Relaxed surfaces of Sm6Ge3Se14 (P3)

Miller indices refer to the conventional cell with roughly a = 10.5 Å, c = 6.1 Å. A slab's termination, or an adsorbate's site, needn't be the most stable one. Unless it was free, the lattice is the bulk crystal's, which may come from another functional.

A (10-10) slab (12 Ge, 56 Se and 24 Sm atoms), relaxed in r2SCAN+rVV10 with the first 50 atoms held:
92
Lattice="10.4657 0 0 0 12.0707 0 0 0 33.5871" pbc="T T F"
Se 6.924 4.529 12.109
Se 6.924 10.564 12.109
Se 8.774 1.544 12.418
Se 8.774 7.579 12.418
Se 2.019 1.544 12.985
Se 2.019 7.579 12.985
Sm 4.744 2.98 13.538
Sm 4.744 9.015 13.538
Ge 0 2.513 13.772
Se 0 4.83 13.772
Ge 0 8.548 13.772
Se 0 10.865 13.772
Se 4.878 0.116 14.439
Se 4.878 6.151 14.439
Sm 7.794 0 14.746
Sm 7.794 6.035 14.746
Se 7.09 3.178 15.348
Se 7.09 9.214 15.348
Sm 2.179 0 15.599
Sm 2.179 6.035 15.599
Se 10.139 1.544 15.914
Se 3.052 3.178 15.908
Se 10.139 7.579 15.914
Se 3.052 9.214 15.908
Ge 5.233 4.622 16.794
Ge 5.233 10.658 16.794
Se 7.449 0.116 17.664
Se 0.331 4.529 17.671
Se 7.449 6.151 17.664
Se 0.331 10.564 17.671
Sm 8.297 2.98 17.998
Sm 8.297 9.015 17.998
Se 3.371 0.116 18.278
Se 3.371 6.151 18.278
Sm 2.658 2.98 18.845
Sm 2.658 9.015 18.845
Se 5.556 3.178 19.124
Se 5.556 9.214 19.124
Se 0 1.772 19.815
Ge 0 5.486 19.815
Se 0 7.807 19.815
Ge 0 11.522 19.815
Sm 5.726 0 20.036
Sm 5.726 6.035 20.036
Se 8.444 4.529 20.6
Se 8.444 10.564 20.6
Se 1.691 4.529 21.173
Se 1.691 10.564 21.173
Se 3.541 1.544 21.482
Se 3.541 7.579 21.482
Ge 0.052 11.404 7.707
Se 5.527 4.511 8.539
Se 2.187 0.406 8.551
Se 5.531 10.381 8.56
Se 2.28 6.271 8.704
Se 8.654 0.282 9.049
Sm 2.954 3.202 9.178
Se 8.574 6.168 9.192
Sm 3.077 8.883 9.298
Se 0.221 9.552 9.606
Sm 7.929 3.158 9.82
Sm 7.853 8.85 9.871
Se 0.275 3.198 10.024
Se 5.243 1.712 10.652
Ge 5.22 5.394 10.708
Ge 5.232 11.441 10.678
Sm 0.409 5.96 10.85
Sm 0.459 0.15 10.916
Se 5.256 7.719 10.863
Se 3.186 10.612 11.605
Se 3.209 4.556 11.667
Se 7.257 7.646 21.876
Se 7.268 1.6 22
Sm 10.027 3.049 22.708
Se 5.207 10.781 22.727
Sm 10.028 9.157 22.81
Ge 5.22 2.423 22.909
Se 5.201 4.771 22.876
Ge 5.241 8.464 22.869
Se 10.157 6.265 23.549
Se 10.203 0.264 23.705
Sm 2.575 6.2 23.747
Sm 2.546 11.802 23.704
Sm 7.41 6.277 24.344
Sm 7.424 11.897 24.299
Se 1.893 9.148 24.439
Se 1.735 3.5 24.696
Se 8.125 9.279 24.942
Se 4.915 1.384 25.013
Se 8.317 3.593 25.04
Se 4.913 7.579 25.044
Ge 10.394 4.788 25.783

A (10-10) slab (6 Ge, 28 Se and 12 Sm atoms), relaxed in r2SCAN+rVV10 with the first 24 atoms held:
46
Lattice="6.0353 0 0 0 10.4657 0 0 0 33.2781" pbc="T T F"
Ge 1.413 0 12.105
Se 5.919 2.216 12.976
Se 1.507 5.563 12.983
Sm 3.055 3.064 13.31
Se 5.919 8.604 13.59
Sm 3.055 7.891 14.157
Se 2.857 0.324 14.436
Ge 0.549 5.233 15.127
Se 4.264 5.233 15.127
Sm 0 0.493 15.348
Se 1.507 3.211 15.912
Se 1.507 6.924 16.485
Se 4.492 8.774 16.794
Se 4.492 2.019 17.36
Sm 3.055 4.744 17.913
Se 1.206 0 18.148
Ge 3.522 0 18.148
Se 5.919 4.878 18.815
Sm 0 7.794 19.121
Se 2.857 7.09 19.723
Sm 0 2.179 19.975
Se 2.857 3.052 20.284
Se 4.492 10.139 20.29
Ge 1.413 5.233 21.169
Se 4.389 3.362 7.791
Se 4.467 7.261 8.241
Ge 3.573 5.172 9.022
Se 1.253 5.256 9.111
Sm 3.307 9.852 9.095
Se 0.133 10.191 9.358
Sm 6.023 2.751 10.083
Se 2.864 1.799 10.669
Sm 0.037 7.377 10.811
Se 4.477 4.971 11.259
Se 2.941 8.288 11.286
Se 1.425 0.28 22.038
Se 5.87 7.502 21.957
Sm 2.979 8.335 22.504
Se 5.86 3.401 22.627
Sm 2.928 2.491 23.248
Se 3.016 5.505 23.904
Sm 0.03 5.865 24.11
Se 4.226 10.446 24.181
Ge 0.515 0.039 24.283
Se 1.361 8.393 25.04
Se 1.349 1.805 25.552

A (0001) slab (6 Ge, 28 Se and 12 Sm atoms), relaxed in r2SCAN+rVV10 with the first 21 atoms held:
46
Lattice="10.4657 0 0 -5.2328 9.0635 0 0 0 28.2719" pbc="T T F"
Se -0.331 2.144 11.75
Ge 5.233 3.021 11.656
Se 3.542 7.706 11.75
Se -3.211 8.278 11.75
Se 4.909 0.69 13.1
Se 7.413 3.906 13.1
Se 3.376 4.467 13.1
Sm 7.808 0.97 13.298
Sm 2.169 1.817 13.298
Sm 5.722 6.277 13.298
Ge 0 6.042 13.765
Se 0 0 14.507
Se 0.327 3.9 14.734
Se -2.019 6.83 14.734
Se 1.691 7.397 14.734
Se 7.094 1.537 16.162
Se 3.017 2.151 16.162
Se 5.587 5.375 16.162
Sm -2.179 4.216 16.278
Sm 2.671 5.069 16.278
Sm -0.493 8.843 16.278
Ge 0 6.042 8.105
Se 0.452 3.856 8.537
Se -2.119 6.744 8.537
Se 1.667 7.527 8.537
Se 6.871 1.597 10.316
Se 3.18 2.315 10.316
Se 5.648 5.152 10.316
Ge 0 0 10.377
Sm -2.058 4.124 10.37
Sm 2.69 5.22 10.37
Sm -0.632 8.783 10.37
Se 0 6.042 11.446
Ge 0 0 16.826
Se 0 6.042 17.567
Se -0.214 2.268 17.658
Se 3.376 7.744 17.658
Se -3.162 8.115 17.658
Ge 5.233 3.021 17.878
Sm 8.048 1.141 19.089
Sm 2.197 1.524 19.089
Sm 5.454 6.399 19.089
Se 5.066 0.699 19.173
Se 7.327 4.037 19.173
Se 3.306 4.327 19.173
Se 0 0 20.476

A (10-11) slab (9 Ge, 42 Se and 18 Sm atoms), relaxed in r2SCAN+rVV10 with the first 32 atoms held:
69
Lattice="10.4657 0 0 5.2328 10.8891 0 0 0 30.6774" pbc="T T F"
Ge 5.233 9.988 12.189
Ge 5.233 2.783 12.27
Se 6.924 4.447 12.326
Se 8.609 1.103 12.59
Se 3.214 3.976 12.64
Sm 4.74 6.506 12.81
Se 10.135 9.309 12.754
Se 2.18 0.636 12.9
Ge 10.466 6.995 13.145
Sm 12.635 9.896 14.224
Se 5.56 1.537 14.264
Se 12.487 6.871 14.377
Se 10.82 3.556 14.635
Se 8.775 6.395 14.694
Se 4.909 8.848 14.683
Sm 7.808 9.191 14.693
Sm 7.904 3.365 14.902
Sm 3.054 2.655 15.375
Se 5.233 4.844 15.366
Se 10.466 9.053 16.236
Se 8.25 0.872 16.422
Se 1.862 0.361 16.763
Sm 10.955 6.064 16.775
Ge 10.466 2.444 17.213
Ge 5.233 6.128 17.294
Se 6.924 7.792 17.35
Se 8.609 4.448 17.613
Se 13.68 7.321 17.664
Se 4.902 1.765 17.777
Sm 4.74 9.851 17.834
Se 2.18 3.981 17.924
Ge 10.466 10.34 18.168
Se 9.688 6.199 7.827
Ge 10.235 3.835 7.883
Se 10.939 9.319 8.924
Se 1.897 3.75 9.048
Sm 12.247 6.692 9.438
Se 8.551 3.002 9.466
Se 4.69 5.997 9.718
Se 0.475 0.158 9.773
Sm 7.503 5.728 9.814
Sm 7.808 0.119 10.012
Se 5.228 1.528 10.304
Sm 8.547 10.215 10.481
Se 10.299 5.629 11.276
Sm 11.011 2.663 11.483
Se 13.436 8.541 11.489
Se 7.12 7.969 11.729
Se 5.49 5.021 19.381
Se 12.505 10.165 19.379
Sm 7.21 2.306 19.615
Se 10.255 1.384 19.707
Se 10.723 6.806 19.698
Se 8.719 9.774 19.664
Sm 2.895 1.788 19.933
Sm 7.875 6.771 20.077
Sm 13.434 6.353 20.424
Se 5.222 8.493 20.563
Se 8.005 4.279 21.543
Se 5.227 1.633 21.575
Sm 10.833 9.694 21.698
Ge 5.073 10.538 21.727
Se 2.412 3.959 21.757
Sm 10.336 2.963 22.227
Ge 10.529 6.212 22.49
Se 1.744 0.57 22.613
Se 8.39 0.499 22.672
Se 8.759 7.858 22.679
Se 12.515 7.62 22.838

A (10-10) slab (18 Ge, 84 Se and 36 Sm atoms), relaxed in r2SCAN+rVV10 with the first 56 atoms held:
138
Lattice="10.4657 0 0 0 12.0707 0 0 0 42.6506" pbc="T T F"
Se 10.139 1.544 15.914
Se 3.052 3.178 15.908
Se 10.139 7.579 15.914
Se 3.052 9.214 15.908
Ge 5.233 4.622 16.794
Ge 5.233 10.658 16.794
Se 7.449 0.116 17.664
Se 0.331 4.529 17.671
Se 7.449 6.151 17.664
Se 0.331 10.564 17.671
Sm 8.297 2.98 17.998
Sm 8.297 9.015 17.998
Se 3.371 0.116 18.278
Se 3.371 6.151 18.278
Sm 2.658 2.98 18.845
Sm 2.658 9.015 18.845
Se 5.556 3.178 19.124
Se 5.556 9.214 19.124
Se 0 1.772 19.815
Ge 0 5.486 19.815
Se 0 7.807 19.815
Ge 0 11.522 19.815
Sm 5.726 0 20.036
Sm 5.726 6.035 20.036
Se 8.444 4.529 20.6
Se 8.444 10.564 20.6
Se 1.691 4.529 21.173
Se 1.691 10.564 21.173
Se 3.541 1.544 21.482
Se 3.541 7.579 21.482
Se 7.251 1.544 22.048
Se 7.251 7.579 22.048
Sm 9.977 2.98 22.601
Sm 9.977 9.015 22.601
Ge 5.233 2.513 22.836
Se 5.233 4.83 22.836
Ge 5.233 8.548 22.836
Se 5.233 10.865 22.836
Se 10.111 0.116 23.503
Se 10.111 6.151 23.503
Sm 2.562 0 23.809
Sm 2.562 6.035 23.809
Se 1.857 3.178 24.411
Se 1.857 9.214 24.411
Sm 7.412 0 24.663
Sm 7.412 6.035 24.663
Se 4.906 1.544 24.978
Se 8.285 3.178 24.972
Se 4.906 7.579 24.978
Se 8.285 9.214 24.972
Ge 0 4.622 25.857
Ge 0 10.658 25.857
Se 2.216 0.116 26.727
Se 5.563 4.529 26.735
Se 2.216 6.151 26.727
Se 5.563 10.564 26.735
Ge 0.025 11.452 7.683
Se 5.477 10.336 8.534
Se 2.163 0.431 8.559
Se 5.499 4.515 8.58
Se 2.263 6.237 8.724
Se 8.618 0.315 9.032
Sm 2.935 3.201 9.211
Se 8.547 6.133 9.215
Sm 3.042 8.847 9.347
Se 0.186 9.581 9.542
Sm 7.897 3.163 9.841
Sm 7.827 8.823 9.84
Se 0.249 3.176 10.051
Se 5.226 1.691 10.646
Ge 5.202 11.42 10.642
Ge 5.191 5.374 10.762
Sm 0.418 0.168 10.9
Sm 0.394 5.923 10.856
Se 5.246 7.699 10.902
Se 3.171 10.621 11.615
Se 3.199 4.516 11.731
Se 6.909 10.544 12.04
Se 6.874 4.481 12.173
Se 8.721 1.576 12.44
Se 8.827 7.589 12.379
Se 1.987 7.599 12.883
Se 1.998 1.54 13.006
Sm 4.762 2.867 13.561
Sm 4.739 9.017 13.564
Se 0.003 10.881 13.725
Ge 10.445 2.527 13.779
Se 10.459 4.839 13.777
Ge 0.012 8.567 13.767
Se 4.894 0.076 14.445
Se 4.893 6.186 14.492
Sm 7.799 6.059 14.743
Sm 7.821 12.054 14.753
Se 7.109 9.214 15.334
Se 7.089 3.189 15.365
Sm 2.185 6.039 15.575
Sm 2.164 12.066 15.598
Sm 3.077 2.972 27.07
Sm 3.066 9.016 27.095
Se 8.578 0.123 27.344
Se 8.603 6.14 27.324
Sm 7.866 2.965 27.914
Sm 7.881 9.009 27.886
Se 0.311 9.261 28.122
Se 0.312 3.108 28.176
Se 5.229 1.797 28.936
Ge 5.235 5.499 28.88
Se 5.229 7.818 28.943
Ge 5.231 11.555 28.874
Sm 0.481 0.032 29.064
Sm 0.492 5.897 29.072
Se 3.248 4.5 29.7
Se 3.234 10.614 29.731
Se 6.932 4.543 30.25
Se 6.911 10.557 30.217
Se 8.844 7.517 30.409
Se 8.73 1.515 30.625
Se 2.038 7.603 30.852
Se 2.028 1.604 31.064
Se 10.442 10.753 31.725
Sm 4.83 3.047 31.835
Ge 0.032 8.435 31.836
Se 10.437 4.732 31.942
Sm 4.806 9.129 31.86
Ge 10.448 2.385 32.006
Se 4.939 6.257 32.603
Sm 7.826 6.205 32.737
Se 4.999 0.26 32.826
Sm 7.796 11.748 32.778
Sm 2.198 11.848 33.313
Sm 2.188 6.266 33.355
Se 7.15 9.09 33.456
Se 6.993 3.549 33.798
Se 10.161 7.576 34.021
Se 2.893 9.235 33.972
Se 10.174 1.319 34.102
Se 3.105 3.614 34.128
Ge 5.173 4.844 34.862
